Relaxed point defects in Mg2ZnSeS2 (Cmc21)

Each is one defect in a periodic cell, named by the atoms that it adds and removes. Nearby atoms may have rearranged, and its site needn't be the most stable one. Unless it was free, the lattice is the bulk crystal's, which may come from another functional.

Cr in place of one Mg atom (CrMg15S16Se8Zn8, charge +4, atomic moments summing to 3.2 μB), loosely relaxed in r2SCAN:
48
Lattice="0 6.9721 -6.5313 0 6.9721 6.5313 11.9911 0 0" pbc="T T T"
S 1.914 8.186 -4.31
Se 11.974 4.555 -4.156
Se 6 8.046 -4.154
S 4.059 4.666 -4.085
S 10.023 8.137 -4.058
S 7.935 4.662 -4.046
Zn 11.898 9.294 -3.404
Zn 5.994 5.722 -3.333
Mg 2.041 5.818 -3.337
Mg 3.964 9.365 -3.333
Mg 9.93 5.832 -3.219
Mg 8.048 9.309 -3.202
Se 0.06 9.397 -0.963
Se 0.139 2.332 -0.861
S 1.959 5.831 -0.895
Se 5.988 5.852 -0.894
S 4.044 9.296 -0.885
Se 6.009 12.845 -0.948
S 7.925 2.295 -0.796
S 10.068 5.744 -0.781
S 7.971 9.234 -0.753
S 10.016 12.755 -0.8
S 3.905 2.194 -0.731
S 1.923 12.957 -0.712
Zn 0.062 4.803 -0.063
Zn 5.972 8.206 -0.126
Zn 11.894 11.663 -0.054
Mg 9.906 1.087 0.043
Cr 2.018 1.163 -0.035
Zn 6.051 1.151 -0.044
Mg 8.051 4.607 0.038
Mg 3.885 4.652 0.005
Mg 2.088 8.109 -0.02
Mg 10.007 8.08 0.025
Mg 3.985 11.59 0.003
Mg 8.041 11.568 0.027
Se 5.991 8.068 2.346
Se 0.02 4.618 2.361
S 4.021 4.714 2.442
S 1.974 8.17 2.417
S 7.949 4.644 2.48
S 10.065 8.149 2.49
Zn 6.009 5.716 3.125
Zn 0.028 9.2 3.097
Mg 9.932 5.835 3.293
Mg 2.041 5.901 3.264
Mg 3.927 9.33 3.25
Mg 8.061 9.312 3.288

Cr in place of one Mg atom (CrMg15S16Se8Zn8, charge +2, atomic moments summing to 1.8 μB), loosely relaxed in r2SCAN:
48
Lattice="0 6.9721 -6.5313 0 6.9721 6.5313 11.9911 0 0" pbc="T T T"
S 1.927 8.173 -4.303
Se 11.978 4.584 -4.15
S 7.954 4.672 -4.077
Se 5.998 8.056 -4.147
S 10.015 8.148 -4.071
S 4.053 4.648 -4.05
Zn 11.89 9.299 -3.4
Zn 6.018 5.738 -3.34
Mg 2.057 5.803 -3.32
Mg 3.997 9.359 -3.301
Mg 9.92 5.84 -3.246
Mg 8.027 9.338 -3.234
Se 0.06 9.374 -0.952
Se 0.139 2.328 -0.862
S 1.965 5.819 -0.872
Se 5.969 5.839 -0.891
S 4.033 9.294 -0.854
Se 5.997 12.824 -0.927
S 7.946 2.309 -0.819
S 10.052 5.755 -0.796
S 7.964 9.237 -0.789
S 10.019 12.757 -0.819
S 3.898 2.188 -0.719
S 1.936 12.955 -0.7
Zn 0.039 4.822 -0.06
Zn 5.984 8.179 -0.097
Zn 11.887 11.646 -0.056
Zn 6.099 1.117 -0.03
Mg 9.893 1.085 0.031
Cr 2.024 1.162 -0.025
Mg 8.025 4.617 0.02
Mg 3.912 4.659 0.033
Mg 2.086 8.111 -0.01
Mg 9.976 8.096 0.004
Mg 4.017 11.573 0.043
Mg 8.03 11.552 0.006
Se 0.016 4.621 2.37
S 1.972 8.146 2.433
Se 5.985 8.076 2.368
S 4.021 4.688 2.47
S 7.95 4.659 2.46
S 10.048 8.166 2.477
Zn 6.013 5.76 3.142
Zn 0.027 9.218 3.055
Mg 3.946 9.306 3.239
Mg 8.029 9.339 3.248
Mg 9.918 5.849 3.257
Mg 2.057 5.873 3.263

Cr in place of one Mg atom (CrMg15S16Se8Zn8, atomic moments summing to 3.3 μB), loosely relaxed in r2SCAN:
48
Lattice="0 6.9721 -6.5313 0 6.9721 6.5313 11.9911 0 0" pbc="T T T"
Se 11.971 4.574 -4.179
S 4.035 4.668 -4.066
S 7.94 4.675 -4.075
S 2.027 8.121 -4.091
Se 6.019 8.087 -4.146
S 10.05 8.15 -4.093
Zn 5.983 5.765 -3.359
Zn 0.042 9.209 -3.407
Mg 2.038 5.827 -3.268
Mg 9.939 5.841 -3.273
Mg 3.974 9.346 -3.261
Mg 8.067 9.34 -3.263
Se 0.079 2.335 -0.947
Se 5.999 5.895 -0.896
Se 0.003 9.324 -0.938
Se 5.957 12.873 -0.893
S 7.977 2.306 -0.812
S 4.046 2.374 -0.754
S 1.96 5.809 -0.818
S 10.042 5.759 -0.819
S 4.037 9.3 -0.807
S 7.963 9.28 -0.806
S 1.865 12.734 -0.771
S 9.99 12.752 -0.83
Zn 6.01 1.245 -0.065
Zn 0.028 4.668 -0.137
Zn 5.994 8.215 -0.089
Zn 11.905 11.623 -0.104
Cr 2.148 1.055 -0.012
Mg 9.99 1.122 -0.021
Mg 8.035 4.617 -0.002
Mg 3.948 4.682 0.04
Mg 2.054 8.113 -0.002
Mg 9.952 8.077 -0.015
Mg 3.918 11.606 0.018
Mg 7.999 11.597 0.002
Se 11.988 4.567 2.334
Se 5.979 8.093 2.378
S 10.021 8.141 2.44
S 1.965 8.157 2.449
S 4.011 4.699 2.491
S 7.934 4.675 2.453
Zn 11.978 9.227 3.138
Zn 5.981 5.771 3.176
Mg 9.941 5.828 3.247
Mg 2.001 5.858 3.287
Mg 3.934 9.344 3.303
Mg 8.039 9.334 3.262

Cr in place of one Mg atom (CrMg15S16Se8Zn8, charge -2, atomic moments summing to 3.3 μB), relaxed in r2SCAN:
48
Lattice="0 6.9721 -6.5313 0 6.9721 6.5313 11.9911 0 0" pbc="T T T"
Se 0.005 4.618 -4.181
Se 5.993 8.097 -4.172
S 4.015 4.649 -4.076
S 7.958 4.676 -4.085
S 10.026 8.173 -4.08
S 1.965 8.193 -3.963
Zn 5.97 5.76 -3.365
Mg 2.049 5.883 -3.281
Mg 9.952 5.857 -3.286
Zn 0.007 9.257 -3.348
Mg 8.034 9.34 -3.27
Mg 3.95 9.365 -3.257
Se 0.095 2.334 -0.88
Se 5.976 5.857 -0.892
Se 11.947 9.332 -0.884
S 1.938 12.656 -0.902
Se 6.001 12.844 -0.9
S 4.018 2.273 -0.81
S 7.995 2.305 -0.803
S 1.961 5.794 -0.819
S 10.02 5.789 -0.832
S 4.053 9.305 -0.803
S 7.944 9.279 -0.816
S 10.021 12.775 -0.822
Zn 5.974 1.255 -0.124
Zn 0 4.651 -0.143
Zn 5.98 8.183 -0.082
Zn 0.003 11.681 -0.115
Mg 10.026 1.15 -0.01
Mg 3.924 4.558 -0.022
Mg 8.033 4.62 -0.006
Mg 2.051 8.114 -0.045
Mg 9.917 8.085 0.017
Mg 3.919 11.629 0.006
Mg 8.045 11.592 -0.005
Cr 2.121 0.902 0.147
Se 11.967 4.602 2.337
S 4.041 4.689 2.427
S 7.956 4.679 2.449
Se 5.994 8.108 2.389
S 1.953 8.159 2.402
S 10.032 8.167 2.461
Zn 5.988 5.77 3.163
Mg 2.033 5.855 3.222
Zn 0.017 9.27 3.208
Mg 9.945 5.859 3.261
Mg 3.912 9.318 3.304
Mg 8.053 9.347 3.282

Cr in place of one Mg atom (CrMg15S16Se8Zn8, charge -1, atomic moments summing to 3.8 μB), loosely relaxed in r2SCAN:
48
Lattice="0 6.9721 -6.5313 0 6.9721 6.5313 11.9911 0 0" pbc="T T T"
Se 11.974 4.594 -4.17
Se 5.993 8.082 -4.166
S 4.023 4.668 -4.078
S 7.942 4.672 -4.069
S 10.032 8.165 -4.075
S 1.955 8.165 -4.017
Zn 5.967 5.76 -3.36
Zn 0.025 9.243 -3.359
Mg 2.032 5.872 -3.278
Mg 9.943 5.854 -3.269
Mg 3.925 9.34 -3.275
Mg 8.037 9.329 -3.266
Se 0.08 2.355 -0.908
Se 5.985 5.878 -0.897
Se 11.959 9.337 -0.897
S 1.924 12.679 -0.851
Se 5.994 12.848 -0.901
S 4.102 2.328 -0.826
S 8.002 2.3 -0.799
S 1.952 5.796 -0.816
S 10.017 5.788 -0.814
S 4.04 9.297 -0.811
S 7.948 9.28 -0.806
S 10.019 12.761 -0.808
Zn 6.005 1.242 -0.111
Zn 11.989 4.656 -0.138
Zn 5.976 8.198 -0.099
Zn 11.988 11.662 -0.105
Cr 2.189 1.009 0.046
Mg 10.029 1.144 -0.009
Mg 3.926 4.591 -0.007
Mg 8.031 4.611 -0.003
Mg 2.04 8.112 -0.03
Mg 9.935 8.091 0.008
Mg 3.917 11.626 -0.004
Mg 8.03 11.596 0.004
Se 11.972 4.595 2.339
S 4.028 4.687 2.448
Se 5.99 8.084 2.363
S 1.954 8.161 2.42
S 7.943 4.674 2.456
S 10.021 8.155 2.459
Zn 5.976 5.762 3.171
Zn 0.002 9.25 3.193
Mg 9.946 5.842 3.269
Mg 2.022 5.857 3.269
Mg 3.93 9.33 3.292
Mg 8.036 9.332 3.282

Cr in place of one Mg atom (CrMg15S16Se8Zn8, charge +1, atomic moments summing to 2.6 μB), loosely relaxed in r2SCAN:
48
Lattice="0 6.9721 -6.5313 0 6.9721 6.5313 11.9911 0 0" pbc="T T T"
Se 0.002 4.603 -4.151
Se 5.984 8.066 -4.163
S 1.925 8.253 -4.173
S 4.038 4.657 -4.074
S 7.956 4.677 -4.074
S 10.022 8.169 -4.06
Zn 6.001 5.747 -3.361
Zn 11.924 9.32 -3.364
Mg 2.054 5.865 -3.313
Mg 3.981 9.366 -3.285
Mg 9.935 5.854 -3.249
Mg 8.021 9.336 -3.245
S 1.957 5.822 -0.86
Se 5.969 5.835 -0.905
Se 0.02 9.371 -0.917
Se 6.017 12.813 -0.924
S 7.93 2.301 -0.808
Se 0.13 2.353 -0.844
S 10.047 5.77 -0.795
S 7.959 9.247 -0.794
S 4.04 9.268 -0.842
S 1.976 12.774 -0.849
S 10.04 12.775 -0.799
S 3.896 2.198 -0.746
Zn 6.008 1.148 -0.07
Zn 0.03 4.765 -0.068
Zn 5.988 8.168 -0.1
Zn 11.953 11.667 -0.072
Cr 2.021 1.011 0.033
Mg 9.926 1.123 0.029
Mg 3.906 4.608 -0.013
Mg 8.028 4.617 0.01
Mg 2.061 8.115 -0.013
Mg 9.965 8.099 0.02
Mg 4.005 11.559 0.003
Mg 8.056 11.562 0.008
Se 11.983 4.643 2.369
S 4.052 4.678 2.426
Se 5.986 8.08 2.366
S 1.957 8.154 2.428
S 7.963 4.667 2.459
S 10.048 8.184 2.487
Zn 6.014 5.757 3.145
Zn 0.03 9.241 3.145
Mg 2.071 5.85 3.204
Mg 9.927 5.871 3.279
Mg 3.932 9.309 3.259
Mg 8.03 9.342 3.261

Cr in place of one Mg atom (CrMg15S16Se8Zn8, charge +3, atomic moments summing to 2.5 μB), loosely relaxed in r2SCAN:
48
Lattice="0 6.9721 -6.5313 0 6.9721 6.5313 11.9911 0 0" pbc="T T T"
S 1.92 8.168 -4.295
Se 11.975 4.566 -4.158
Se 6 8.044 -4.161
S 4.058 4.641 -4.051
S 7.938 4.675 -4.069
S 10.019 8.144 -4.077
Zn 11.89 9.297 -3.401
Zn 6.001 5.715 -3.321
Mg 2.044 5.793 -3.321
Mg 3.975 9.343 -3.303
Mg 9.932 5.832 -3.241
Mg 8.044 9.323 -3.229
Se 0.071 9.392 -0.961
Se 0.147 2.335 -0.868
S 1.965 5.826 -0.878
Se 5.976 5.841 -0.888
S 4.05 9.289 -0.858
Se 5.996 12.831 -0.931
S 7.928 2.31 -0.815
S 10.061 5.762 -0.798
S 7.967 9.242 -0.786
S 10.019 12.767 -0.82
S 3.902 2.196 -0.717
S 1.936 12.959 -0.701
Zn 0.047 4.822 -0.065
Zn 5.994 8.204 -0.104
Zn 11.89 11.662 -0.058
Zn 6.07 1.143 -0.043
Mg 9.906 1.098 0.025
Cr 2.02 1.164 -0.019
Mg 8.052 4.629 0.022
Mg 3.896 4.664 0.035
Mg 2.086 8.114 -0.014
Mg 9.999 8.104 0
Mg 4 11.582 0.039
Mg 8.043 11.571 0.01
Se 0.015 4.619 2.362
S 1.97 8.144 2.427
Se 5.986 8.074 2.355
S 4.022 4.689 2.474
S 7.936 4.663 2.459
S 10.051 8.161 2.472
Zn 0.028 9.2 3.063
Zn 5.999 5.728 3.154
Mg 9.927 5.84 3.263
Mg 2.042 5.873 3.269
Mg 3.926 9.295 3.259
Mg 8.046 9.324 3.262
